Relaxed surfaces of PbAsBO5 (P31)

Miller indices refer to the conventional cell with roughly a = 7.2 Å, c = 6.9 Å. A slab's termination, or an adsorbate's site, needn't be the most stable one. Unless it was free, the lattice is the bulk crystal's, which may come from another functional.

A (10-10) slab (6 As, 6 B, 30 O and 6 Pb atoms), relaxed in r2SCAN with the first 18 atoms held:
48
Lattice="6.9309 0 0 0 7.158 0 0 0 28.0109" pbc="T T F"
B 0.139 0.428 11.535
O 4.725 3.837 11.808
O 6.748 1.862 11.911
O 2.128 5.402 12.093
O 0.061 6.968 12.925
O 2.415 2.397 13.409
Pb 4.612 5.748 13.434
As 1.142 5.733 13.478
O 0.105 4.504 13.855
O 4.572 0.89 14.526
O 2.261 6.224 14.602
As 3.453 2.109 14.662
Pb 6.922 2.139 14.698
O 4.438 3.474 15.068
O 2.371 1.971 16.008
O 6.882 0.044 16.143
O 4.682 5.378 16.338
B 4.759 3.865 16.497
O 2.491 5.797 7.157
As 3.425 5.663 8.474
Pb 6.694 5.529 8.643
O 4.547 4.426 8.662
O 4.449 7.03 8.88
O 2.283 5.622 9.81
O 6.924 3.652 10.002
O 4.66 1.779 10.196
B 4.747 0.261 10.266
O 6.126 7.009 10.604
As 5.756 2.879 10.918
B 2.442 6.455 11.015
O 1.501 0.396 11.064
Pb 2.431 2.859 11.059
O 3.801 6.908 11.239
O 6.128 3.467 16.757
Pb 2.16 6.457 17.025
As 5.775 6.442 17.15
O 1.518 3.933 17.236
B 2.47 2.845 17.29
O 3.837 3.319 17.454
B 0.148 3.986 17.732
O 4.728 0.276 17.976
O 6.793 5.438 18.081
O 2.133 1.805 18.282
O 6.92 3.31 19.032
Pb 4.847 1.997 19.524
As 1.163 2.167 19.709
O 0.085 0.926 19.973
O 2.228 2.721 20.806

A (11-20) slab (9 As, 9 B, 45 O and 9 Pb atoms), relaxed in r2SCAN with the first 24 atoms held:
72
Lattice="6.9309 0 0 0 12.3981 0 0 0 24.6953" pbc="T T F"
B 4.759 6.777 10.789
B 2.449 5.539 10.931
O 6.101 6.249 10.864
O 2.415 0.85 10.96
O 4.572 11.385 11.173
O 2.128 4.11 11.323
O 3.791 5.868 11.35
O 1.481 6.48 11.438
O 4.682 8.166 11.407
B 0.139 6.281 11.931
As 3.453 12.372 11.901
Pb 6.922 12.38 11.947
O 6.882 9.843 12.151
O 0.105 2.451 12.399
Pb 2.301 8.676 12.627
As 5.763 8.719 12.642
As 1.142 3.705 12.687
Pb 4.612 3.74 12.657
O 0.061 5.051 12.826
O 4.438 0.953 12.934
O 6.748 7.335 12.973
O 2.371 11.579 12.998
O 2.261 3.568 13.906
O 4.725 9.097 13.872
O 3.401 0.082 7.017
B 4.637 0.524 7.405
O 2.421 7.145 7.435
B 2.199 11.941 7.397
O 1.118 0.321 7.621
O 4.766 1.914 7.558
O 4.542 5.148 7.644
O 2.159 10.554 7.584
O 5.662 12.087 7.678
As 3.437 6.191 8.293
B 6.88 0.003 8.44
Pb 6.865 6.165 8.447
O 0.005 3.656 8.491
O 0.002 8.748 8.467
As 5.763 2.552 8.863
As 1.139 9.877 8.861
Pb 2.363 2.63 9.331
O 6.633 1.142 9.366
O 2.361 5.364 9.419
O 4.459 7.158 9.362
Pb 4.563 9.771 9.357
O 0.229 11.266 9.351
O 4.642 2.954 10.013
O 2.274 9.486 10.003
O 2.332 7.024 14.314
O 6.173 0.108 14.369
B 4.796 0.56 14.393
O 4.611 5.32 14.396
B 2.503 11.717 14.585
O 2.178 10.269 14.875
O 3.872 11.998 14.903
O 4.676 1.949 14.963
O 1.554 0.249 15.059
As 3.455 6.203 15.294
B 0.19 0.077 15.516
Pb 6.874 6.189 15.472
O 6.897 3.625 15.583
O 0.09 8.639 15.873
As 5.803 2.504 16.194
O 4.454 7.239 16.184
As 1.14 9.891 16.249
Pb 2.418 2.896 16.261
O 2.476 5.221 16.263
Pb 4.573 9.596 16.257
O 0.031 11.206 16.299
O 6.764 1.125 16.528
O 4.772 3.049 17.351
O 2.223 9.665 17.46

A (11-21) slab (12 As, 12 B, 60 O and 12 Pb atoms), relaxed in r2SCAN with the first 51 atoms held:
96
Lattice="9.9637 0 0 2.2501 9.7063 0 0 0 29.4671" pbc="T T F"
Pb 1.662 6.098 11.417
O 3.639 8.142 11.463
As 5.083 4.006 11.557
O 5.598 5.534 11.918
B 2.667 9.195 11.958
As 7.732 9.364 11.959
O 7.789 7.641 12.116
O 11.342 8.59 12.202
O 8.097 3.075 12.409
O 9.094 5.76 12.359
O 7.022 0.175 12.559
O 5.18 2.822 12.717
O 10.834 3.823 12.758
O 4.181 0.059 12.909
As 9.229 4.148 12.978
Pb 2.648 2.082 13.108
B 10.305 8.927 13.145
B 8.595 6.936 13.19
O 3.363 9.545 13.267
O 2.956 6.051 13.57
Pb 5.352 7.416 13.564
O 9.672 7.751 13.694
O 7.716 6.491 14.244
O 8.559 0.101 14.271
Pb 6.804 2.266 14.597
O 8.781 4.31 14.643
As 0.262 0.175 14.737
O 0.777 1.703 15.098
B 7.809 5.363 15.138
As 2.911 5.533 15.139
O 2.968 3.809 15.296
O 6.521 4.759 15.382
O 4.273 1.929 15.54
O 5.526 8.95 15.589
O 4.451 6.05 15.74
O 2.609 8.697 15.897
O 8.263 9.697 15.938
O 1.61 5.934 16.089
As 4.407 0.317 16.158
B 5.483 5.095 16.325
Pb 10.04 7.957 16.288
B 3.774 3.104 16.37
O 8.506 5.714 16.447
Pb 10.494 3.585 16.744
O 8.099 2.219 16.75
O 4.851 3.92 16.874
O 2.894 2.659 17.424
O 5.988 5.976 17.451
O 3.96 0.479 17.823
Pb 4.233 8.141 17.777
As 7.654 6.049 17.917
O 10.111 3.934 7.176
As 10.164 3.475 8.708
O 10.275 1.779 9.044
O 2.447 7.192 9.33
O 4.024 9.646 9.273
O 5.259 7.218 9.401
O 1.691 4.077 9.531
As 3.835 8.009 9.72
O 8.92 3.935 9.77
B 1.152 1.04 10.001
Pb 7.038 5.946 9.96
O 5.986 3.663 10.175
Pb 7.777 1.851 10.35
B 2.457 3.271 10.316
O 5.493 0.161 10.407
O 2.288 1.961 10.543
O 0.335 0.645 11.126
O 3.364 4.043 11.116
B 3.004 1.55 18.307
As 8.126 1.656 18.313
O 10.505 9.64 18.302
O 8.022 7.6 18.353
O 1.755 0.881 18.579
O 11.678 7.674 18.652
O 9.625 2.179 19.021
O 7.862 4.818 19.03
O 10.829 5.004 19.047
O 6.776 1.917 19.289
O 3.567 5.861 19.306
B 11.217 8.954 19.42
O 3.711 2.032 19.504
Pb 5.043 3.969 19.506
As 1.961 6.192 19.502
B 0.743 1.132 19.601
Pb 7.832 9.495 19.976
O 2.333 9.643 19.96
O 10.195 8.567 20.417
O 1.302 1.875 20.757
Pb 9.333 4.469 20.792
B 10.127 7.316 20.989
As 2.997 1.879 21.129
O 11.394 6.6 21.09
O 9.012 6.686 21.294
O 3.645 0.427 21.597
O 3.498 3.334 21.718
